Relaxed structures from a DFT study of the gas-phase reaction MoOF4 + SiH(OSiH3)3 → Mo(Si(OSiH3)3)(OH)F4; second reactant: a molecular model of a hydride, surface modeled: silica

They can include metastable forms and fragments. Learned potentials proposed many of the starting structures.

A free molecule (4 F, 10 H, 1 Mo, 4 O and 4 Si atoms, singlet), relaxed in ωB97X-D3(BJ):
23
pbc="F F F"
Mo 1.574 0.477 -1.065
F 1.76 1.933 -2.182
F 1.149 1.774 0.221
F 3.256 0.349 -0.33
F 1.612 -1.381 -0.592
O 0.699 -0.221 -2.547
H 0.453 -1.157 -2.565
Si -0.819 -3.108 -0.779
H -0.05 -3.555 0.403
H -0.016 -3.281 -2.02
H -2.078 -3.878 -0.905
O -1.231 -1.513 -0.66
Si -0.637 -0.16 -0.028
O -1.587 1.071 -0.422
Si -1.752 2.693 -0.121
H -1.393 2.975 1.289
H -3.175 3.027 -0.361
H -0.882 3.451 -1.047
O -0.355 -0.326 1.542
Si 0.657 0.122 2.772
H 0.39 -0.8 3.9
H 0.362 1.517 3.174
H 2.062 -0.009 2.323

The reactants' complex (4 F, 10 H, 1 Mo, 4 O and 4 Si atoms, singlet), relaxed in ωB97X-D3(BJ):
23
pbc="F F F"
Mo -1.628 2.094 1.33
F -0.334 3.027 0.405
F -2.683 0.675 1.854
F -0.259 1.345 2.341
F -2.74 2.294 -0.133
O -2.176 3.262 2.332
Si -0.914 0.596 -1.797
H 0.259 -0.073 -2.41
H -0.872 2.041 -2.08
H -2.167 -0.026 -2.273
O -0.795 0.383 -0.128
Si -0.124 -0.988 0.56
H -0.851 -1.302 1.789
O 1.449 -0.738 0.808
Si 2.554 0.402 1.258
H 2.203 1.706 0.648
H 2.594 0.512 2.734
H 3.873 -0.052 0.754
O -0.318 -2.17 -0.53
Si 0.548 -3.051 -1.622
H -0.221 -3.091 -2.889
H 0.729 -4.425 -1.096
H 1.871 -2.422 -1.854
